Relaxed structures: amorphous Al71Mg18K11 oxide

A learned potential made each cell by melting and quenching, and DFT then relaxed it at 0 K.

A cell of the glass, with its volume free (Al31K5Mg8O57), relaxed in r2SCAN+rVV10:
101
Lattice="10.6757 0 0 0 10.6757 0 0 0 10.6757" pbc="T T T"
O 6.491 6.917 0.2
O 3.317 1.086 0.261
O 3.587 6.825 0.336
O 4.773 8.944 0.273
K 6.55 4.263 0.411
O 0.709 6.986 0.396
Al 5.941 10.236 0.362
Mg 9.43 10.57 0.52
Al 2.057 5.952 0.635
O 7.563 9.606 0.607
O 8.249 1.705 0.745
Al 7.798 7.906 0.824
Al 5.075 7.391 1.266
K 0.883 2.4 1.443
O 4.219 3.255 1.377
K 2.08 9.166 1.638
O 5.513 0.499 1.796
Al 4.047 1.511 1.775
O 10.21 9.648 2.054
O 2.425 5.37 2.308
O 5.162 5.984 2.318
Al 4.049 4.668 2.385
Al 8.105 1.873 2.515
O 8.273 7.391 2.465
O 5.86 8.541 2.731
O 2.781 1.218 2.906
Al 9.865 8.126 2.932
O 7.948 0.179 3.145
O 7.177 3.281 3.066
O 0.295 6.879 3.11
O 9.766 1.796 3.16
Al 6.279 10.31 3.194
Al 9.792 0 3.529
K 9.57 4.639 3.593
Al 1.739 6.267 3.703
Al 6.904 7.452 3.72
O 4.342 4.163 4.068
O 2.911 7.45 4.243
Al 6.216 4.095 4.304
O 5.739 0.745 4.382
O 9.542 9.039 4.365
Al 2.249 0.962 4.495
O 6.531 5.918 4.526
O 0.678 0.15 4.64
O 1.497 4.987 4.882
Mg 4.566 6.332 5.049
O 7.082 8.455 5.183
Al 2.944 4.025 5.283
O 3.358 10.46 5.311
O 2.483 2.369 5.528
Al 3.125 8.686 5.502
O 9.327 6.615 5.742
Al 4.91 0.593 5.814
Al 8.769 8.288 5.839
O 6.658 3.808 5.929
K 8.225 1.674 6.086
O 4.609 7.992 6.051
Mg 7.841 5.397 6.293
Al 0.416 10.088 6.254
O 3.859 5.047 6.387
Mg 0.095 5.324 6.423
O 1.678 8.795 6.544
O 9.491 9.652 6.717
O 9.298 4.118 6.796
Al 6.057 8.517 6.899
O 4.895 1.923 7.018
O 5.775 10.259 7.042
O 0.744 0.673 7.41
Mg 2.441 1.791 7.404
Mg 5.754 3.673 7.649
O 7.668 8.026 7.591
O 1.485 4.611 7.713
Al 3.149 5.195 7.993
Al 1.7 8.166 8.221
Al 5.112 0.672 8.277
O 7.336 5.4 8.343
O 3.427 0.413 8.392
O 2.9 6.888 8.422
Al 8.728 4.071 8.463
O 0.041 7.832 8.468
Mg 9.097 9.082 8.506
O 5.449 7.822 8.586
O 7.353 2.882 8.75
Al 0.003 1.192 8.936
O 4.235 4.137 8.898
Al 7.021 7.007 9.021
O 1.689 2.289 9.143
O 9.922 2.768 9.147
O 9.005 0.299 9.19
Al 0.709 3.897 9.171
O 9.968 5.135 9.351
O 2.503 9.074 9.516
Al 3.945 7.94 9.592
O 6.157 0.675 9.678
Al 7.806 1.515 9.715
Al 2.359 0.207 9.772
Al 10.266 6.784 9.791
O 8.698 7.585 10.018
Mg 3.258 3.071 10.212
O 0.634 0.229 10.318
O 1.787 4.432 10.512

A cell of the glass, with its volume free (Al31K5Mg8O57), relaxed in r2SCAN+rVV10:
101
Lattice="10.7294 0 0 0 10.7294 0 0 0 10.7294" pbc="T T T"
O 5.549 9.806 0
Al 1.442 8.958 0.158
O 1.741 10.691 0.151
O 10.076 6.436 0.829
Al 0.26 4.843 0.866
Mg 5.794 0.998 1.126
Al 8.522 3.416 1.089
O 4.418 5.625 1.352
O 3.887 0.295 1.46
O 4.846 2.944 1.498
Al 5.77 4.451 1.504
O 7.522 4.844 1.547
Al 2.196 0.788 1.646
O 7.618 1.984 1.583
Al 3.111 3.914 1.653
O 1.514 8.131 1.655
O 1.687 5.138 1.844
Mg 7.951 8.631 1.768
O 10.069 3.702 1.905
O 2.018 2.486 1.954
Al 0.004 7.49 2.138
O 9.804 8.994 2.205
O 7.07 10.197 2.495
K 3.909 7.891 2.588
Al 7.854 0.954 2.986
O 1.328 0.254 3.067
Mg 0.307 2.337 3.097
Al 7.429 5.709 3.119
O 7.359 7.418 3.139
O 9.554 0.86 3.346
O 5.913 4.811 3.438
Al 10.568 10.109 3.419
O 10.643 6.373 3.483
O 3.246 4.33 3.584
Al 1.709 5.241 3.634
K 3.975 1.573 3.855
O 6.686 1.581 4.156
O 8.333 4.675 4.223
Mg 6.738 9.08 4.155
O 0.617 3.945 4.461
Al 9.962 5.063 4.483
Al 4.575 4.781 4.598
Mg 6.905 3.453 4.702
O 2.016 6.581 4.774
O 4.974 8.823 4.779
O 0.137 9.007 4.758
Al 0.465 7.368 5.237
O 5.083 3.401 5.558
K 2.643 9.844 5.551
O 4.565 6.067 5.73
O 7.522 10.231 5.69
Al 6.839 1.088 5.843
O 10.077 6.084 5.881
O 10.506 1.602 6.023
Al 5.157 7.698 6.078
O 7.697 2.575 6.3
O 2.815 1.778 6.392
Mg 1.272 3.022 6.375
Mg 2.76 6.374 6.624
O 6.829 7.68 6.659
Al 4.342 2.484 6.848
Al 9.265 2.522 6.921
O 5.536 1.124 7.043
Al 7.677 9.134 7.05
O 1 7.44 7.084
Al 10.297 0.268 7.208
O 1.657 4.84 7.316
O 3.856 8.025 7.265
O 9.389 9.414 7.446
Al 10.725 5.686 7.494
O 9.916 4.002 7.573
O 1.018 10.203 7.767
K 7.259 5.228 8.03
Al 0.161 8.625 8.058
Mg 2.258 0.928 8.234
O 9.525 1.449 8.309
O 4.048 3.301 8.353
O 6.746 9.754 8.471
O 1.318 2.565 8.626
O 9.665 6.653 8.558
Al 5.577 0.407 8.704
Al 3.757 7.642 8.92
O 3.856 0.159 8.97
Al 2.312 4.181 8.987
O 3.217 5.967 9.127
Al 10.438 3.172 9.156
O 5.354 7.24 9.659
O 5.837 1.648 9.92
O 0.675 4.579 9.901
O 0.07 8.569 9.857
Al 6.449 8.614 9.855
Al 4.784 3.056 10.011
Al 9.521 7.313 10.133
O 9.072 3.248 10.209
O 3.019 8.61 10.159
O 5.808 4.488 10.259
Al 4.52 5.694 10.33
K 9.002 0.353 10.508
O 3.215 3.828 10.549
O 8 8.149 10.558
Al 3.775 10.203 10.598

A cell of the glass, with its volume free (Al31K5Mg8O57), relaxed in r2SCAN+rVV10:
101
Lattice="10.9101 0 0 0 10.9101 0 0 0 10.9101" pbc="T T T"
O 9.51 5.426 0.039
Mg 8.434 10.868 0.147
Al 7.836 4.938 0.297
K 4.163 3.902 0.518
O 7.461 9.112 0.533
Al 0.582 3.269 0.884
Al 7.09 1.955 1.334
O 7.335 6.328 1.313
O 1.63 6.434 1.382
O 1.947 2.357 1.518
O 7.736 3.61 1.486
Al 10.694 9.36 1.539
Mg 10.594 6.098 1.685
Al 8.017 7.953 1.67
O 9.758 7.898 1.79
O 5.503 1.891 1.942
O 8.129 0.7 1.962
O 10.76 4.228 2.291
O 1.393 9.074 2.292
Al 1.967 7.457 2.729
O 5.221 5.265 2.792
O 10.479 10.637 2.807
Mg 8.959 3.766 3.049
Al 6.759 6.151 3.011
Al 2.398 2.067 3.147
Mg 5.454 3.291 3.216
O 7.372 7.845 3.34
O 3.547 7.544 3.375
Al 8.975 0.447 3.467
Al 1.055 10.199 3.7
K 4.913 10.24 3.725
O 2.381 0.403 3.807
O 0.804 6.671 3.838
O 3.73 2.891 3.885
O 7.815 5.118 3.986
Al 4.217 6.099 3.989
O 9.217 2.114 4.071
Mg 1.016 4.689 4.139
O 1.23 2.711 4.296
O 8.292 10.189 4.558
Al 8.207 8.479 4.883
O 5.641 6.49 5.01
Al 10.598 2.431 5.105
O 5.869 3.585 5.116
O 3.152 5.14 5.073
O 0.666 9.34 5.162
Al 0.396 7.591 5.339
Al 6.762 5.033 5.407
O 9.548 7.472 5.475
Al 4.135 3.537 5.561
Mg 2.152 1.206 5.682
O 10.629 4.136 5.651
O 0.108 0.938 5.845
O 4.689 9.368 6.199
Al 5.504 7.839 6.3
O 7.224 8.16 6.344
O 3.594 2.154 6.481
O 1.65 7.028 6.474
Al 3.074 5.836 6.803
Al 0.437 10.432 6.847
K 7.117 0.211 6.922
O 2.17 10.66 6.993
O 7.169 5.324 7.066
O 4.428 4.544 7.175
Mg 8.566 6.844 7.185
Al 0.174 4.544 7.279
O 4.365 6.99 7.384
Al 3.679 9.976 7.518
O 1.895 4.932 7.786
O 10.741 8.978 7.761
Al 5.973 4.482 8.042
O 9.995 5.67 7.955
Al 4.296 1.937 8.077
O 5.927 2.684 8.17
O 0.482 3.048 8.208
Mg 1.388 7.922 8.204
O 4.597 0.268 8.386
O 8.702 2.407 8.397
O 10.732 0.404 8.486
O 3.051 8.842 8.791
Al 10.244 2.014 9.025
Al 1.948 3.649 9.005
Al 4.248 7.571 9.077
Al 9.971 9.843 9.093
O 8.602 7.445 9.203
O 8.236 10.094 9.152
O 3.247 2.588 9.307
Al 7.284 2.605 9.288
O 5.781 8.261 9.385
Al 9.947 6.373 9.543
Al 7.416 8.62 9.706
O 6.873 4.379 9.769
O 0.656 7.03 9.797
O 3.516 6.312 10.019
K 1.874 0.425 10.31
O 7.151 1.461 10.569
O 1.467 4.373 10.571
Al 1.913 6.114 10.624
O 10.544 2.235 10.741
K 5.106 10.614 10.825
O 10.335 9.935 10.852

A cell of the glass, with its volume free (Al32K4Mg8O58), relaxed in r2SCAN+rVV10:
102
Lattice="10.6642 0 0 0 10.6642 0 0 0 10.6642" pbc="T T T"
Al 10.265 0.266 0.208
O 10.573 1.963 0.2
Al 2.573 0.773 0.27
O 6.105 3.607 0.289
Al 10.488 3.699 0.268
O 8.104 7.443 0.352
Mg 6.642 8.61 0.752
Al 2.829 3.744 0.969
Al 3.471 8.689 1.025
O 3.749 10.403 0.975
K 5.892 0.972 1.188
O 1.199 4.471 1.167
O 9.2 4.226 1.415
O 4.875 7.738 1.382
O 2.264 2.022 1.522
O 10.216 10.009 1.7
Mg 8.446 6.17 1.836
Al 0.309 8.32 1.781
Al 5.866 4.093 1.925
O 2.059 8.552 2.064
O 4.087 3.948 2.233
O 6.415 5.722 2.24
O 10.441 6.693 2.333
Al 8.733 3.049 2.632
O 9.885 1.703 2.723
O 6.762 8.775 2.692
Al 0.99 1.972 2.763
O 6.98 3.008 2.787
Al 0.911 5.381 2.763
Al 5.773 7.257 2.865
O 2.527 5.792 3.234
Al 9.944 10.518 3.383
O 1.237 3.522 3.61
O 5.968 0.701 3.732
O 10.601 8.774 3.721
Al 3.134 4.167 3.838
O 8.269 6.652 3.828
Mg 2.015 9.447 3.803
O 1.015 0.574 3.968
Al 6.9 9.905 3.99
Al 9.894 7.146 4.214
O 8.945 3.54 4.34
O 8.472 10.636 4.315
O 5 7.233 4.446
O 3.753 2.614 4.492
O 0.143 5.565 4.546
Al 4.524 1.064 4.611
Mg 6.935 2.328 4.654
O 3.65 10.237 4.749
Mg 7.853 5.108 4.824
Al 10.601 3.839 4.927
Mg 3.12 6.717 4.861
O 3.498 4.905 5.439
O 1.998 8.404 5.538
O 6.348 4.085 5.598
O 6.689 9.147 5.565
Al 0.768 0.921 5.749
O 5.475 1.766 6.008
O 0.32 2.562 6.035
O 9.707 7.707 5.98
Al 5.705 7.776 5.981
Al 4.489 3.587 6.122
Al 3.275 9.532 6.332
Mg 8.401 9.866 6.318
O 10.341 10.319 6.272
Al 0.443 8.713 6.47
O 8.671 5.18 6.71
O 2.063 0.274 6.775
O 6.734 6.649 6.911
O 4.314 8.207 6.992
Al 6.703 4.821 7.207
Al 8.51 7.128 7.205
O 3.334 2.801 7.323
O 7.466 0.475 7.532
Al 5.821 0.986 7.509
O 4.327 10.639 7.666
O 5.053 4.497 7.783
Al 3.014 1.2 7.885
O 1.046 8.398 8.038
O 8.283 8.699 8.059
K 9.901 1.734 8.252
K 1.927 5.685 8.337
Al 9.172 4.872 8.415
O 7.608 4.058 8.652
O 9.316 6.563 8.716
O 5.571 2.131 8.809
Mg 4.625 9.048 8.843
Al 4.174 3.291 8.877
Al 7.72 10.337 9.132
O 10.449 4.124 9.245
O 3.057 1.685 9.542
Al 6.959 2.77 9.719
Al 1.423 8.759 9.655
Al 9.227 8.023 9.771
O 6.238 9.578 9.79
O 9.264 9.886 9.891
O 7.843 1.32 10.038
O 3.122 8.334 9.951
O 3.412 4.263 10.099
K 5.5 6.029 10.054
O 1.259 10.441 10.25
O 0.215 7.946 10.648

A cell of the glass, with its volume free (Al31K5Mg8O57), relaxed in r2SCAN+rVV10:
101
Lattice="10.5798 0 0 0 10.5798 0 0 0 10.5798" pbc="T T T"
O 8.403 5.209 0.229
O 8.238 10.438 0.231
Al 0.101 2.181 0.402
O 8.845 2.586 0.451
O 3.539 8.95 0.506
O 5.672 6.805 0.611
Al 6.417 10.516 0.612
O 0.656 8.863 0.71
O 0.659 5.961 0.806
Al 2.029 9.825 1.113
Al 1.513 4.454 1.178
Al 9.656 9.455 1.226
O 10.387 0.678 1.389
K 4.766 3.096 1.382
O 9.094 7.706 1.359
Al 4.683 8.045 1.517
Al 8.617 1.147 1.825
Mg 8.894 4.097 1.792
Mg 7.592 6.356 1.932
O 5.97 9.238 1.87
O 6.793 1.155 1.965
O 0.224 3.369 1.973
Al 10.481 6.848 2.12
O 7.033 4.488 2.33
O 2.657 4.512 2.516
O 8.705 9.912 2.703
O 3.728 7.362 2.868
O 2.499 9.86 2.864
O 9.449 5.656 2.97
Al 7.162 9.181 3.226
O 0.825 7.632 3.332
O 4.296 1.418 3.428
O 9.098 1.869 3.386
Al 3.479 5.711 3.546
Al 6.061 1.25 3.641
Al 0.122 2.588 3.553
O 7.129 7.505 3.648
Al 2.388 8.274 3.711
O 1.661 1.832 3.87
Mg 3.299 3.144 3.941
Al 6.453 4.235 3.909
Al 2.86 0.577 4.033
O 4.752 4.611 3.958
O 6.808 10.419 4.427
Mg 9.127 0.187 4.499
O 6.474 2.64 4.553
Al 9.374 5.146 4.632
O 10.37 3.716 4.877
O 2.412 5.971 4.904
O 7.579 5.179 5.01
Al 6.953 6.911 5.319
Mg 0.363 7.732 5.256
O 2.144 8.732 5.365
O 9.82 9.242 5.542
O 3.281 0.435 5.773
O 5.292 6.758 5.773
O 2.905 3.228 5.869
O 9.952 6.19 5.87
O 10.168 1.23 6.083
Al 2.433 4.917 6.265
K 8.143 2.612 6.385
Mg 0.803 2.74 6.397
O 7.627 7.765 6.658
K 5.861 4.388 6.839
Al 2.759 9.577 6.839
Al 10.276 10.271 6.843
K 6.028 9.971 6.893
Al 3.492 1.776 6.992
Al 4.432 6.84 7.257
O 1.019 4.612 7.353
Al 10.064 5.491 7.493
O 5.06 2.199 7.625
O 3.48 5.387 7.56
O 3.665 8.312 7.615
O 1.195 9.983 7.702
Al 8.708 8.126 7.928
O 2.041 2.199 7.963
O 8.977 9.933 8.051
O 3.481 0.166 8.229
O 8.889 4.39 8.215
O 10.114 7.048 8.35
O 5.511 6.53 8.693
Al 1.63 0.738 8.88
O 7.618 1.852 8.862
Mg 2.36 4.024 8.902
Al 5.907 2.189 9.113
Al 8.835 0.637 9.287
O 10.507 1.203 9.394
K 1.996 7.315 9.458
O 7.961 7.81 9.477
Al 8.119 3.834 9.726
O 6.203 3.894 9.704
Al 6.292 7.75 9.694
O 5.72 9.397 9.795
Al 4.067 10.297 9.837
Al 5.127 5.367 9.998
Mg 9.45 6.692 10.212
O 5.233 1.09 10.345
O 3.523 4.869 10.32
O 1.329 3.325 10.399
O 2.411 0.472 10.483

A cell of the glass, with its volume free (Al31K5Mg8O57), relaxed in r2SCAN+rVV10:
101
Lattice="10.7247 0 0 0 10.7247 0 0 0 10.7247" pbc="T T T"
O 2.781 6.466 0.088
O 10.066 9.058 0.078
O 1.479 0.385 0.301
Al 0.868 6.357 0.347
Al 9.659 2.566 0.407
O 3.684 8.736 0.422
Al 5.345 9.766 0.478
O 6.673 0.415 0.557
O 1.407 4.612 0.688
O 9.348 0.893 0.947
Al 10.686 10.463 0.9
O 9.851 6.141 1.051
Mg 2.592 1.84 1.282
O 1.161 7.582 1.597
Al 2.881 7.705 1.684
Al 7.862 0.481 1.869
O 9.571 3.395 1.866
Mg 10.103 8.19 2.145
Al 2.437 4.785 2.185
O 5.526 9.302 2.239
O 8.266 9.521 2.287
K 6.756 4.046 2.44
Al 10.07 4.94 2.411
O 3.287 3.304 2.461
O 0.244 9.965 2.515
O 3.404 6.298 2.649
O 3.006 9.032 3.037
O 2.127 1.13 3.071
O 7.26 1.452 3.15
O 0.998 4.866 3.243
Al 6.962 8.966 3.266
Al 1.68 10.206 3.456
O 8.851 5.265 3.615
Al 4.574 9.614 3.794
Al 3.306 2.227 3.966
O 7.097 7.427 4.07
O 4.324 0.64 4.188
O 9.906 7.885 4.191
Al 6.022 1.316 4.426
O 5.112 2.988 4.42
Al 3.327 6.866 4.362
K 9.557 0.229 4.465
Al 8.683 6.687 4.521
O 6.289 9.951 4.579
O 4.564 8.015 4.867
Al 1.545 4.951 4.972
O 1.711 6.945 4.97
O 3.402 5.234 5.056
O 1.206 9.761 5.074
K 9.114 3.217 5.188
O 2.327 2.981 5.34
Al 0.531 8.166 5.337
Al 4.812 4.319 5.558
Al 6.105 7.335 5.616
O 5.949 5.602 5.946
O 6.786 1.434 5.992
O 0.242 4.818 6.034
O 8.338 6.723 6.237
O 8.601 9.858 6.539
Mg 6.54 10.299 6.693
K 3.102 9.775 6.876
O 10.697 7.97 7.025
Al 2.668 3.065 7.087
O 4.47 3.387 7.055
Al 8.874 8.182 7.061
O 6.434 8.318 7.086
Al 5.927 2.248 7.356
Mg 7.452 5.362 7.396
O 7.304 3.428 7.499
O 9.73 1.918 7.59
O 5.02 0.657 7.685
Al 9.153 0.256 7.759
Mg 0.327 5.544 7.77
O 2.523 1.552 8.027
O 1.918 4.239 8.272
Al 8.806 3.222 8.392
O 9.334 4.865 8.478
O 4.361 7.361 8.509
O 10.572 10.32 8.535
Mg 0.692 1.318 8.638
Al 6.064 7.676 8.742
O 7.772 0.262 8.84
O 8.89 8.116 8.81
Al 0.045 8.558 9.002
Al 4.072 1.501 9.097
O 6.965 6.221 9.09
O 1.972 8.906 9.236
O 5.666 2.357 9.287
O 0.379 6.77 9.423
K 4.778 4.795 9.504
Al 3.158 7.63 9.639
Mg 8.915 6.297 9.773
Al 7.01 1.452 9.882
Al 1.746 3.647 9.935
O 0.278 2.652 10.018
O 8.264 2.707 10.048
O 6.308 8.775 10.116
Mg 8.179 9.421 10.088
O 3.154 2.673 10.296
O 4.14 0.214 10.364
Al 2.647 10.022 10.419
